Relaxed structures from a DFT study of interstitial H near the interface of amorphous HfO2 on amorphous SiO2

They can include metastable forms and reference structures, such as a clean host or a free molecule. Learned potentials proposed many of the starting structures, and made any amorphous part.

A periodic cell (HHf40O150Si35, net moment 1 μB), relaxed in r2SCAN:
226
Lattice="11 0 0 0 11 0 0 0 24.3671" pbc="T T T"
O 7.019 3.755 0.041
Si 7.917 2.402 0.184
Hf 8.092 7.38 0.169
Hf 3.342 10.787 0.2
O 1.149 3.347 0.628
O 6.912 1.313 0.898
Hf 4.365 7.653 0.901
O 9.223 2.803 1.101
O 1.055 8.258 1.083
Hf 10.496 4.546 1.2
O 6.293 8.023 1.204
O 1.705 0.092 1.321
O 9.087 8.788 1.393
Hf 7.205 10.112 1.464
Hf 10.774 10.445 1.476
O 8.683 5.918 1.601
O 3.626 9.338 1.823
O 8.925 0.207 1.89
O 3.975 0.933 1.865
Hf 2.17 2.054 2.048
O 0.63 5.771 2.295
O 3.448 6.735 2.443
O 4.101 3.414 2.547
O 0.077 1.287 2.711
Hf 5.597 1.992 2.707
O 5.827 10.835 2.932
O 7.334 3.028 2.986
Hf 9.183 1.89 3.104
Hf 1.522 7.639 3.077
O 0.084 9.249 3.118
O 9.76 4.093 3.248
Hf 7.864 4.987 3.286
O 7.494 9.134 3.268
O 1.399 3.35 3.435
Hf 9.28 8.277 3.401
Hf 3.689 10.453 3.479
Hf 3.985 5.135 3.668
O 5.957 5.529 3.666
O 2.48 0.994 3.904
O 8.163 0.574 4.338
Hf 0.383 4.959 4.322
O 10.863 7.081 4.334
O 8.304 6.679 4.41
O 2.72 8.756 4.356
O 5.326 1.705 4.643
O 2.171 5.946 4.562
Hf 6.638 10.09 4.835
Hf 1.129 1.958 5.047
O 10.002 2.288 5.141
O 4.647 10.177 5.201
O 3.872 3.898 5.324
O 9.212 9.091 5.31
O 6.108 8.169 5.439
O 7.627 4.421 5.474
O 4.44 6.302 5.577
O 0.273 0.136 5.7
O 1.265 3.864 5.844
Hf 6.508 6.229 5.752
O 10.168 5.284 6.018
Hf 9.186 0.303 6.055
Hf 4.061 8.371 6.087
Hf 9.792 7.284 6.18
Hf 4.447 2.226 6.349
O 2.428 1.638 6.628
Hf 9.09 3.592 6.577
Hf 2.735 5.153 6.575
O 7.265 10.643 6.679
O 8.37 1.809 7.13
O 8.041 6.809 7.088
O 0.425 8.01 7.115
O 2.745 9.716 7.32
Hf 0.788 10.047 7.253
O 3.108 7.027 7.434
O 4.87 0.561 7.525
O 5.922 2.885 7.6
O 9.763 10.303 7.767
O 3.414 3.687 7.94
O 5.045 8.731 7.86
O 10.979 3.03 8.002
O 1.237 5.487 8.044
O 5.82 5.769 8.042
Hf 6.756 0.962 8.21
Hf 1.813 2.238 8.511
O 8.78 4.233 8.478
O 0.864 0.455 8.697
Hf 1.645 7.394 8.79
Hf 4.003 10.329 8.919
Hf 7.782 6.03 8.956
Hf 5.095 4.002 9.236
Hf 10.804 4.613 9.238
O 9.77 6.471 9.293
Hf 4.881 7.368 9.314
O 3.311 1.262 9.496
O 8.414 1.116 9.636
O 3.163 8.48 9.649
O 0.401 8.93 9.567
O 6.075 10.428 9.572
Hf 10.063 10.798 9.734
O 6.912 7.589 9.806
O 3.788 5.778 9.914
O 5.944 2.193 10.052
O 6.854 4.625 10.188
O 1.372 3.524 10.273
O 1.065 6.269 10.514
Hf 7.957 2.906 10.564
O 9.041 9.255 10.655
O 9.824 3.688 10.895
Hf 10.401 7.671 10.908
O 3.975 3.628 11.005
Hf 7.03 9.345 10.985
O 10.805 0.892 11.154
O 5.102 8.317 11.287
O 3.873 10.571 11.257
Hf 4.189 1.653 11.379
Hf 2.581 5.058 11.443
Hf 0.261 2.605 11.898
O 8.989 6.631 11.946
O 7.319 10.889 12.145
Si 4.166 9.297 12.202
O 2.362 1.88 12.334
O 7.831 2.437 12.43
O 0.352 7.952 12.583
O 5.412 1.556 12.909
Si 6.98 1.185 13.036
O 1.012 4.351 12.969
O 3.467 5.894 13.004
O 7.257 8.211 12.984
O 2.928 8.687 13.043
Si 8.402 7.078 13.359
O 5.206 9.745 13.403
Si 1.855 1.437 13.844
O 0.323 1.908 13.785
O 2.01 10.869 14.033
Si 0.062 7.649 14.131
Si 6.152 8.671 14.144
O 7.716 5.907 14.232
O 9.636 4.185 14.293
O 9.46 7.844 14.328
Si 0.236 4.59 14.421
Si 4.304 6.048 14.37
O 5.338 7.315 14.399
Si 2.324 9.356 14.405
O 7.446 0.91 14.561
O 5.068 4.631 14.617
O 0.426 6.173 14.64
O 2.8 2.196 14.893
O 0.982 8.671 14.969
Si 8.414 4.795 15.193
O 7.032 9.378 15.304
O 3.406 9.304 15.61
O 3.452 6.309 15.747
Si 7.633 10.855 15.746
O 7.224 3.85 15.795
O 0.707 3.906 15.809
Si 5.602 3.944 15.991
O 4.944 2.488 16.293
O 9.165 10.905 16.302
Si 3.395 2.031 16.384
O 9.165 5.472 16.458
O 3.112 0.54 16.909
O 0.28 1.453 16.85
O 6.741 0.3 17.011
Si 0.881 2.966 17.107
Si 3.342 9.967 17.082
O 5.051 4.859 17.235
Si 4.203 6.254 17.192
O 2.482 2.94 17.372
O 5.347 7.385 17.389
Si 9.992 0.67 17.476
O 4.72 9.839 17.849
Si 8.954 5.748 18.029
O 2.303 9.141 18.012
O 7.631 6.582 18.244
Si 6.155 10.403 18.197
O 9.132 1.824 18.259
O 3.119 6.576 18.357
O 0.149 3.49 18.464
O 7.043 9.081 18.51
O 10.204 6.584 18.604
Si 6.449 7.572 18.561
O 10.391 10.603 18.636
O 8.718 4.364 18.82
Si 9.688 3.115 19.084
Si 2.582 7.942 19.079
O 6.029 0.306 19.502
O 1.241 7.61 19.864
O 5.868 7.2 20.03
Si 10.689 7.249 19.988
O 3.617 8.476 20.23
Si 9.945 10.243 20.158
O 9.917 8.636 20.325
O 8.473 10.803 20.497
Si 7.054 0.538 20.705
O 9.7 2.858 20.696
O 7.222 2.123 20.82
Si 4.701 7.605 21.076
O 10.502 6.167 21.18
O 0.006 10.951 21.176
O 3.906 6.321 21.647
Si 8.383 2.87 21.654
O 7.834 4.348 21.974
O 6.335 10.973 22.025
H 2.306 10.106 22.078
O 5.386 8.504 22.255
Si 0.561 0.487 22.593
O 0.878 2.091 22.625
O 5.22 4.31 22.608
O 2.181 10.885 22.641
O 2.6 4.184 22.815
Si 3.885 5.21 22.845
Si 10.645 6.324 22.786
Si 6.164 9.721 22.996
O 8.528 2.051 23.067
Si 6.713 4.691 23.101
O 1.182 6.812 23.138
O 9.621 7.438 23.305
O 6.87 6.226 23.488
Si 1.912 2.928 23.568
O 10.372 4.986 23.653
O 7.544 9.337 23.749
O 3.066 8.671 23.849
Si 1.465 8.233 23.879
O 10.746 10.96 23.855
O 2.979 1.891 24.229
O 4 5.996 24.237
O 5.298 10.239 24.284

A periodic cell (HHf40O150Si35, charge +1), relaxed in r2SCAN:
226
Lattice="11 0 0 0 11 0 0 0 24.3671" pbc="T T T"
O 7.011 3.67 0.026
Hf 7.896 7.231 0.143
Si 8 2.38 0.163
Hf 3.35 10.83 0.198
O 0.672 8.869 0.54
O 1.232 3.302 0.575
H 10.037 8.439 0.79
O 7.03 1.27 0.919
Hf 4.286 7.633 0.892
O 9.298 2.8 1.081
Hf 10.596 4.61 1.166
O 6.218 7.967 1.205
O 1.742 0.385 1.282
O 9.213 8.537 1.344
Hf 7.232 10.141 1.445
O 8.639 5.766 1.463
Hf 10.915 10.633 1.497
O 4.071 0.937 1.841
O 3.448 9.334 1.893
O 8.989 0.11 1.972
Hf 2.366 2.225 2.054
O 0.598 5.922 2.3
O 4.17 3.427 2.507
O 3.438 6.735 2.478
Hf 5.675 1.987 2.705
O 0.103 1.321 2.911
O 5.887 10.795 2.923
O 7.378 3.041 2.994
O 0.24 9.179 2.996
Hf 9.198 1.893 3.127
O 9.819 4.119 3.239
O 7.607 9.086 3.172
Hf 7.917 5.004 3.263
Hf 1.672 7.671 3.276
O 1.475 3.469 3.373
Hf 9.417 8.307 3.469
Hf 3.776 10.509 3.507
Hf 4.036 5.136 3.708
O 6.001 5.523 3.688
O 2.558 1.057 3.875
O 8.179 0.573 4.349
Hf 0.382 5.018 4.332
O 8.46 6.669 4.338
O 10.982 7.168 4.469
O 2.776 8.816 4.487
O 5.287 1.703 4.597
O 2.205 5.993 4.584
Hf 6.757 9.997 4.825
Hf 1.12 1.972 4.974
O 9.994 2.312 5.159
O 4.773 10.153 5.193
O 3.873 3.895 5.309
O 9.215 9.113 5.319
O 6.191 8.111 5.44
O 7.679 4.438 5.479
O 4.468 6.292 5.593
O 0.291 0.153 5.669
O 1.27 3.881 5.792
Hf 6.53 6.168 5.815
O 10.198 5.32 6.045
Hf 9.204 0.345 6.084
Hf 4.147 8.381 6.143
Hf 4.436 2.208 6.344
Hf 9.836 7.3 6.264
O 2.412 1.645 6.6
Hf 9.135 3.608 6.61
Hf 2.748 5.162 6.597
O 7.295 10.646 6.671
O 8.374 1.837 7.147
O 8.062 6.815 7.096
O 0.473 8.061 7.14
Hf 0.85 10.099 7.236
O 2.8 9.733 7.33
O 3.149 7.034 7.449
O 4.883 0.56 7.516
O 5.914 2.888 7.575
O 9.812 10.314 7.753
O 3.424 3.686 7.922
O 5.101 8.741 7.889
O 10.998 3.066 7.98
O 1.258 5.509 8.024
O 5.865 5.767 8.018
Hf 6.763 0.974 8.215
Hf 1.827 2.253 8.508
O 8.801 4.249 8.501
O 0.885 0.478 8.691
Hf 1.67 7.417 8.802
Hf 4.034 10.346 8.948
Hf 7.808 6.046 8.984
Hf 5.117 3.998 9.237
Hf 10.829 4.635 9.245
O 9.812 6.508 9.233
Hf 4.898 7.37 9.34
O 3.334 1.279 9.489
O 8.433 1.121 9.634
O 0.432 8.951 9.592
O 6.095 10.451 9.582
O 3.189 8.492 9.652
Hf 10.085 10.802 9.734
O 6.927 7.603 9.81
O 3.813 5.772 9.904
O 5.97 2.203 10.032
O 6.862 4.634 10.186
O 1.388 3.528 10.258
O 1.079 6.266 10.497
Hf 7.977 2.909 10.57
O 9.054 9.267 10.647
O 9.841 3.709 10.891
Hf 10.413 7.683 10.897
O 3.993 3.632 11.001
Hf 7.049 9.359 11.003
O 10.824 0.907 11.139
O 5.115 8.325 11.282
O 3.89 10.579 11.253
Hf 4.191 1.66 11.395
Hf 2.6 5.061 11.455
Hf 0.27 2.618 11.899
O 8.962 6.637 11.873
Si 4.173 9.298 12.201
O 7.345 10.895 12.162
O 2.367 1.885 12.328
O 7.854 2.439 12.433
O 0.355 7.908 12.574
O 5.433 1.564 12.901
O 1.048 4.357 12.959
O 3.497 5.906 12.994
O 7.261 8.209 12.975
O 2.92 8.686 13.01
Si 7.001 1.192 13.052
Si 8.39 7.045 13.31
O 5.215 9.739 13.398
Si 1.853 1.431 13.838
O 0.327 1.921 13.777
O 1.981 10.859 13.987
O 7.708 5.849 14.146
Si 0.058 7.619 14.126
Si 6.166 8.672 14.15
O 9.665 4.176 14.256
O 9.451 7.785 14.294
Si 0.262 4.579 14.418
Si 4.33 6.04 14.371
O 5.363 7.31 14.411
Si 2.3 9.35 14.372
O 7.447 0.919 14.582
O 5.078 4.612 14.595
O 0.455 6.16 14.648
O 2.811 2.171 14.883
O 0.957 8.673 14.943
Si 8.416 4.767 15.137
O 7.044 9.389 15.303
O 3.39 9.297 15.56
O 7.238 3.811 15.744
O 3.476 6.289 15.745
O 0.724 3.893 15.804
Si 7.66 10.857 15.761
Si 5.618 3.909 15.961
O 4.962 2.451 16.263
O 9.206 10.892 16.278
Si 3.411 2.005 16.375
O 9.14 5.476 16.398
O 0.312 1.443 16.839
O 3.106 0.518 16.9
Si 3.353 9.943 17.04
O 6.817 0.296 17.062
Si 0.909 2.955 17.103
O 5.079 4.82 17.212
Si 4.217 6.207 17.195
O 2.511 2.931 17.359
O 5.345 7.345 17.433
Si 10.02 0.664 17.459
O 4.765 9.814 17.73
Si 8.958 5.736 17.975
O 2.345 9.097 17.98
O 9.149 1.819 18.224
O 7.65 6.575 18.238
Si 6.159 10.379 18.195
O 3.117 6.507 18.349
O 0.172 3.479 18.456
O 10.226 6.556 18.531
O 7.034 9.057 18.536
Si 6.461 7.543 18.586
O 10.413 10.618 18.642
O 8.727 4.35 18.764
Si 9.7 3.11 19.046
Si 2.603 7.896 19.048
O 5.937 0.249 19.52
O 1.24 7.587 19.799
Si 10.689 7.237 19.911
O 5.919 7.161 20.072
Si 9.892 10.221 20.128
O 3.654 8.414 20.191
O 9.899 8.614 20.255
O 8.395 10.75 20.409
Si 7.002 0.499 20.685
O 9.681 2.86 20.663
O 7.196 2.084 20.798
O 10.455 6.188 21.136
Si 4.724 7.579 21.076
O 10.831 10.926 21.254
Si 8.362 2.844 21.605
O 3.934 6.3 21.672
O 7.782 4.308 21.961
O 6.354 10.96 22.058
O 5.386 8.492 22.276
O 0.983 1.938 22.587
O 5.138 4.195 22.64
Si 0.395 0.415 22.676
Si 10.628 6.594 22.694
O 0.97 7.567 22.673
O 2.546 4.181 22.759
Si 3.852 5.174 22.843
O 8.563 2.055 23.029
Si 6.151 9.71 23.021
O 1.706 10.365 22.965
Si 6.639 4.573 23.082
O 9.366 7.417 23.225
Si 1.973 2.857 23.495
O 6.701 6.121 23.464
Si 1.525 8.774 23.556
O 10.775 5.343 23.727
O 7.512 9.308 23.821
O 3.116 8.684 23.886
O 10.477 0.183 23.96
O 3.138 1.867 24.063
O 3.914 5.963 24.252
O 5.295 10.249 24.319

A periodic cell (HHf40O150Si35, charge +1), relaxed in r2SCAN:
226
Lattice="11 0 0 0 11 0 0 0 24.3671" pbc="T T T"
O 6.993 3.635 0.093
Si 7.981 2.337 0.188
Hf 7.988 7.299 0.204
Hf 3.351 10.794 0.202
O 0.766 8.763 0.511
O 1.204 3.262 0.561
O 7.03 1.214 0.934
Hf 4.311 7.629 0.904
O 9.3 2.762 1.08
O 1.662 0.306 1.216
Hf 10.545 4.586 1.274
O 6.232 7.98 1.268
O 8.757 5.713 1.445
O 9.002 8.637 1.427
Hf 10.852 10.43 1.38
Hf 7.256 10.048 1.496
O 3.994 0.905 1.856
O 3.426 9.293 1.874
O 9.016 0.089 1.996
Hf 2.233 2.111 2.097
O 0.642 5.854 2.284
O 4.154 3.381 2.525
O 3.445 6.715 2.476
Hf 5.656 1.952 2.7
O 0.161 1.355 2.88
O 5.832 10.786 2.932
O 7.392 2.991 2.99
O 0.227 9.132 2.976
Hf 9.237 1.835 3.113
O 9.851 4.099 3.212
Hf 1.653 7.643 3.248
Hf 7.893 4.944 3.286
O 7.54 9.132 3.327
O 1.493 3.45 3.416
Hf 9.354 8.307 3.439
Hf 3.737 10.461 3.504
O 5.99 5.498 3.643
Hf 4.02 5.092 3.684
O 2.538 1.004 3.914
O 8.391 6.668 4.308
O 8.182 0.577 4.375
Hf 0.406 4.99 4.368
O 10.948 7.115 4.42
O 2.762 8.771 4.473
O 5.346 1.691 4.624
O 2.204 5.977 4.59
Hf 6.675 10.094 4.872
Hf 1.129 1.96 5.025
O 10.015 2.314 5.16
O 4.687 10.18 5.228
O 3.892 3.887 5.317
O 9.293 9.102 5.337
O 7.689 4.432 5.427
O 6.16 8.161 5.467
O 4.483 6.291 5.579
O 0.301 0.151 5.716
O 1.296 3.874 5.831
Hf 6.543 6.219 5.76
O 10.195 5.3 6.037
Hf 9.213 0.318 6.095
Hf 9.859 7.307 6.24
Hf 4.13 8.376 6.15
Hf 4.463 2.207 6.352
O 2.437 1.645 6.622
Hf 9.126 3.598 6.606
Hf 2.779 5.158 6.603
O 7.304 10.643 6.711
O 8.074 6.81 7.066
O 0.492 8.036 7.135
O 8.39 1.825 7.152
Hf 0.834 10.077 7.286
O 2.787 9.726 7.356
O 4.899 0.569 7.536
O 3.172 7.026 7.461
O 5.938 2.898 7.582
O 9.801 10.311 7.786
O 3.445 3.688 7.932
O 5.097 8.756 7.897
O 10.995 3.063 7.981
O 1.276 5.503 8.03
O 5.869 5.783 8.022
Hf 6.777 0.988 8.239
Hf 1.833 2.259 8.515
O 8.8 4.256 8.49
O 0.878 0.492 8.716
Hf 1.691 7.41 8.809
Hf 7.812 6.059 8.96
Hf 4.041 10.347 8.956
Hf 5.128 4.014 9.239
Hf 10.831 4.64 9.233
O 9.818 6.514 9.226
Hf 4.915 7.376 9.338
O 3.336 1.282 9.493
O 0.447 8.954 9.571
O 6.109 10.461 9.597
O 8.444 1.149 9.654
O 3.201 8.489 9.668
O 6.947 7.618 9.802
Hf 10.081 10.833 9.756
O 3.818 5.782 9.903
O 5.977 2.218 10.041
O 6.873 4.656 10.189
O 1.389 3.536 10.259
O 1.084 6.273 10.499
Hf 7.976 2.936 10.588
O 9.069 9.283 10.657
O 9.844 3.725 10.892
Hf 10.421 7.694 10.885
O 3.999 3.642 11.001
Hf 7.061 9.366 11.009
O 10.827 0.915 11.174
O 3.902 10.584 11.249
O 5.133 8.329 11.284
Hf 4.188 1.67 11.392
Hf 2.607 5.071 11.45
Hf 0.271 2.638 11.903
O 8.972 6.652 11.865
Si 4.184 9.303 12.195
O 7.357 10.907 12.17
O 2.368 1.895 12.329
O 7.844 2.458 12.449
O 0.355 7.925 12.568
O 5.427 1.567 12.9
O 1.068 4.368 12.963
O 3.511 5.931 12.977
O 7.271 8.219 12.98
O 2.922 8.702 12.999
Si 6.994 1.202 13.055
Si 8.399 7.052 13.302
O 5.223 9.743 13.396
Si 1.852 1.447 13.839
O 0.33 1.95 13.787
O 1.969 10.875 13.988
O 7.711 5.843 14.116
Si 0.063 7.628 14.12
O 9.677 4.174 14.228
Si 6.175 8.682 14.153
O 9.455 7.785 14.296
Si 0.271 4.586 14.416
Si 4.338 6.052 14.355
O 5.378 7.317 14.42
Si 2.302 9.365 14.359
O 7.418 0.935 14.592
O 5.075 4.617 14.576
O 0.458 6.167 14.641
O 2.809 2.191 14.884
O 0.968 8.676 14.938
Si 8.416 4.753 15.099
O 7.05 9.402 15.309
O 3.406 9.323 15.534
O 7.237 3.803 15.712
O 3.469 6.293 15.722
O 0.715 3.918 15.818
Si 7.671 10.871 15.759
Si 5.619 3.914 15.94
O 9.228 10.934 16.236
O 4.961 2.462 16.262
Si 3.406 2.025 16.375
O 9.136 5.457 16.363
O 3.094 0.537 16.895
O 0.318 1.471 16.851
Si 3.374 9.967 17.013
O 6.879 0.293 17.098
Si 0.909 2.983 17.118
O 5.09 4.839 17.187
Si 4.2 6.208 17.174
Si 10.017 0.69 17.443
O 2.514 2.955 17.364
O 5.294 7.373 17.442
O 4.791 9.859 17.691
Si 8.931 5.745 17.926
O 2.382 9.104 17.948
O 9.157 1.839 18.236
O 7.609 6.572 18.159
Si 6.178 10.386 18.212
O 3.084 6.484 18.321
O 10.189 6.605 18.45
O 0.173 3.5 18.479
Si 6.432 7.529 18.579
O 7.008 9.043 18.584
O 10.382 10.607 18.6
O 8.728 4.381 18.758
Si 2.609 7.894 19.006
Si 9.692 3.137 19.059
O 5.941 0.261 19.531
O 1.215 7.639 19.716
Si 10.673 7.278 19.818
O 5.904 7.089 20.055
Si 9.883 10.235 20.097
O 3.654 8.373 20.168
O 9.864 8.622 20.232
O 8.406 10.794 20.419
Si 6.996 0.516 20.705
O 9.641 2.908 20.681
O 7.164 2.106 20.827
O 10.489 6.198 21.036
Si 4.721 7.542 21.063
O 10.883 10.918 21.179
Si 8.326 2.87 21.637
O 3.918 6.27 21.68
O 7.76 4.33 22.042
O 6.353 10.947 22.067
O 5.401 8.469 22.232
O 1.005 7.638 22.532
Si 0.405 0.363 22.631
O 0.969 1.903 22.59
Si 10.707 6.648 22.563
O 5.129 4.199 22.714
O 2.491 4.18 22.809
Si 3.843 5.171 22.876
O 1.736 10.349 22.934
O 8.544 2.056 23.043
Si 6.151 9.679 23.011
Si 6.629 4.595 23.187
O 9.415 7.22 23.242
H 0.991 4.981 23.308
Si 1.978 2.776 23.516
Si 1.587 8.759 23.518
O 0.105 5.339 23.562
O 6.686 6.122 23.633
O 3.175 8.658 23.833
O 7.516 9.254 23.779
O 10.437 0.06 23.859
O 3.161 1.808 24.018
O 3.84 5.963 24.271
O 5.295 10.195 24.316

A periodic cell (HHf40O150Si35, charge +1), relaxed in r2SCAN:
226
Lattice="11 0 0 0 11 0 0 0 24.3671" pbc="T T T"
O 7.061 3.753 0.052
Si 7.968 2.399 0.179
Hf 8.046 7.345 0.182
Hf 3.362 10.805 0.21
O 0.537 8.768 0.26
O 1.23 3.237 0.574
O 6.961 1.297 0.894
Hf 4.357 7.632 0.926
O 9.285 2.82 1.079
O 1.676 0.19 1.211
Hf 10.614 4.586 1.152
O 6.292 7.952 1.246
O 9.065 8.779 1.379
Hf 10.762 10.543 1.427
O 8.752 5.866 1.521
Hf 7.248 10.089 1.474
O 3.987 0.886 1.872
O 3.438 9.257 1.921
O 8.929 0.207 1.97
Hf 2.201 2.053 2.081
O 0.688 5.83 2.271
O 4.152 3.374 2.532
O 3.488 6.694 2.479
O 0.115 1.298 2.748
Hf 5.652 1.962 2.696
O 0.272 9.069 2.841
O 5.85 10.784 2.923
O 7.374 3.021 2.985
Hf 9.22 1.914 3.131
O 9.831 4.108 3.227
Hf 7.927 4.985 3.255
Hf 1.706 7.61 3.274
O 7.576 9.123 3.285
O 1.461 3.368 3.427
Hf 9.379 8.264 3.387
Hf 3.747 10.449 3.523
Hf 4.06 5.079 3.695
O 6.015 5.507 3.663
O 2.497 0.957 3.906
Hf 0.416 4.963 4.334
O 8.411 6.671 4.344
O 8.193 0.598 4.371
O 10.974 7.103 4.395
O 2.768 8.761 4.511
O 5.331 1.671 4.619
O 2.233 5.944 4.581
Hf 6.709 10.07 4.85
Hf 1.172 1.959 5.068
O 10.057 2.302 5.146
O 4.724 10.156 5.225
O 3.915 3.872 5.327
O 9.34 9.098 5.264
O 7.7 4.424 5.45
O 6.192 8.146 5.46
O 4.505 6.28 5.595
O 0.329 0.138 5.707
O 1.317 3.875 5.832
Hf 6.569 6.2 5.772
O 10.22 5.292 6.018
Hf 9.241 0.308 6.075
Hf 9.867 7.294 6.205
Hf 4.162 8.358 6.161
Hf 4.496 2.199 6.366
O 2.472 1.634 6.633
Hf 9.144 3.594 6.596
Hf 2.795 5.143 6.609
O 7.334 10.621 6.692
O 8.423 1.809 7.141
O 8.104 6.808 7.078
O 0.498 8.013 7.128
Hf 0.857 10.051 7.269
O 2.812 9.713 7.36
O 4.926 0.548 7.538
O 3.18 7.014 7.463
O 5.973 2.877 7.592
O 9.822 10.285 7.765
O 3.469 3.671 7.94
O 5.122 8.73 7.906
O 0.028 3.041 7.981
O 1.293 5.484 8.041
O 5.89 5.763 8.031
Hf 6.809 0.957 8.231
Hf 1.855 2.236 8.534
O 8.829 4.243 8.477
O 0.901 0.464 8.701
Hf 1.7 7.392 8.812
Hf 7.835 6.037 8.964
Hf 4.064 10.324 8.961
Hf 5.151 3.991 9.249
Hf 10.85 4.614 9.239
O 9.833 6.48 9.265
Hf 4.932 7.352 9.351
O 3.358 1.256 9.499
O 8.463 1.118 9.646
O 0.456 8.931 9.575
O 6.134 10.435 9.596
O 3.217 8.468 9.67
Hf 10.105 10.796 9.742
O 6.964 7.588 9.818
O 3.842 5.757 9.914
O 5.995 2.191 10.049
O 6.903 4.625 10.19
O 1.409 3.511 10.267
O 1.108 6.255 10.511
Hf 7.993 2.899 10.593
O 9.086 9.259 10.661
O 9.86 3.69 10.89
Hf 10.436 7.669 10.905
O 4.017 3.617 11.006
Hf 7.08 9.341 11.015
O 10.851 0.888 11.153
O 5.147 8.308 11.292
O 3.917 10.561 11.255
Hf 4.208 1.647 11.4
Hf 2.619 5.046 11.454
Hf 0.287 2.604 11.906
O 8.996 6.634 11.904
Si 4.198 9.281 12.203
O 7.367 10.885 12.172
O 2.384 1.873 12.335
O 7.864 2.43 12.455
O 0.374 7.911 12.584
O 5.442 1.549 12.909
O 1.06 4.342 12.966
O 3.512 5.899 12.988
O 7.281 8.199 12.995
O 2.943 8.673 13.013
Si 7.008 1.178 13.062
Si 8.416 7.044 13.334
O 5.233 9.726 13.404
Si 1.868 1.419 13.843
O 0.341 1.904 13.783
O 2.002 10.847 13.995
Si 0.078 7.614 14.136
O 7.727 5.848 14.167
Si 6.175 8.657 14.161
O 9.671 4.157 14.254
O 9.473 7.789 14.319
Si 0.268 4.566 14.42
Si 4.335 6.028 14.367
O 5.372 7.295 14.42
Si 2.327 9.338 14.375
O 7.429 0.908 14.597
O 5.078 4.599 14.595
O 0.458 6.146 14.649
O 2.817 2.168 14.891
O 0.991 8.654 14.955
Si 8.424 4.745 15.14
O 7.043 9.372 15.323
O 3.422 9.293 15.562
O 7.235 3.8 15.747
O 3.46 6.275 15.728
O 0.725 3.881 15.809
Si 7.655 10.844 15.769
Si 5.616 3.903 15.966
O 4.96 2.448 16.282
O 9.207 10.895 16.26
Si 3.407 2 16.385
O 9.157 5.428 16.409
O 3.096 0.511 16.899
O 0.308 1.435 16.856
Si 3.356 9.938 17.04
O 6.828 0.279 17.083
Si 0.903 2.95 17.112
O 5.07 4.825 17.207
Si 4.184 6.197 17.185
O 2.505 2.922 17.372
O 5.282 7.362 17.436
Si 10.002 0.665 17.451
O 4.753 9.829 17.761
Si 8.918 5.721 17.97
O 2.337 9.083 17.959
O 9.135 1.826 18.215
O 7.579 6.534 18.163
Si 6.159 10.372 18.216
O 3.069 6.479 18.331
O 0.159 3.481 18.461
O 10.15 6.594 18.526
O 7.018 9.036 18.549
Si 6.425 7.527 18.567
O 10.352 10.597 18.628
O 8.716 4.355 18.799
Si 2.57 7.877 19.025
Si 9.688 3.106 19.053
O 5.934 0.251 19.535
O 1.191 7.596 19.762
Si 10.641 7.256 19.899
O 5.897 7.132 20.055
Si 9.853 10.232 20.125
O 3.616 8.381 20.178
O 9.864 8.625 20.289
O 8.368 10.758 20.457
Si 6.971 0.512 20.72
O 9.673 2.826 20.665
O 7.171 2.097 20.826
O 10.411 6.193 21.12
Si 4.703 7.558 21.056
O 10.839 10.95 21.197
Si 8.361 2.84 21.621
O 3.915 6.284 21.666
O 7.848 4.328 21.965
O 6.291 10.969 22.081
O 5.353 8.488 22.245
Si 0.415 0.402 22.623
O 1.017 1.92 22.567
O 5.234 4.272 22.644
O 1.134 7.431 22.57
Si 10.735 6.523 22.663
O 2.623 4.147 22.809
Si 3.904 5.176 22.857
O 1.722 10.316 22.854
O 8.533 2.054 23.047
Si 6.136 9.684 23.012
Si 6.733 4.66 23.098
O 9.652 7.495 23.357
Si 1.611 8.726 23.37
Si 2.002 2.821 23.504
O 6.881 6.208 23.454
O 10.819 5.257 23.67
O 7.522 9.29 23.753
O 10.476 0.151 23.888
O 3.114 8.673 23.92
O 3.137 1.789 24.05
O 3.989 5.99 24.248
H 10.689 8.319 24.327
O 5.298 10.147 24.354
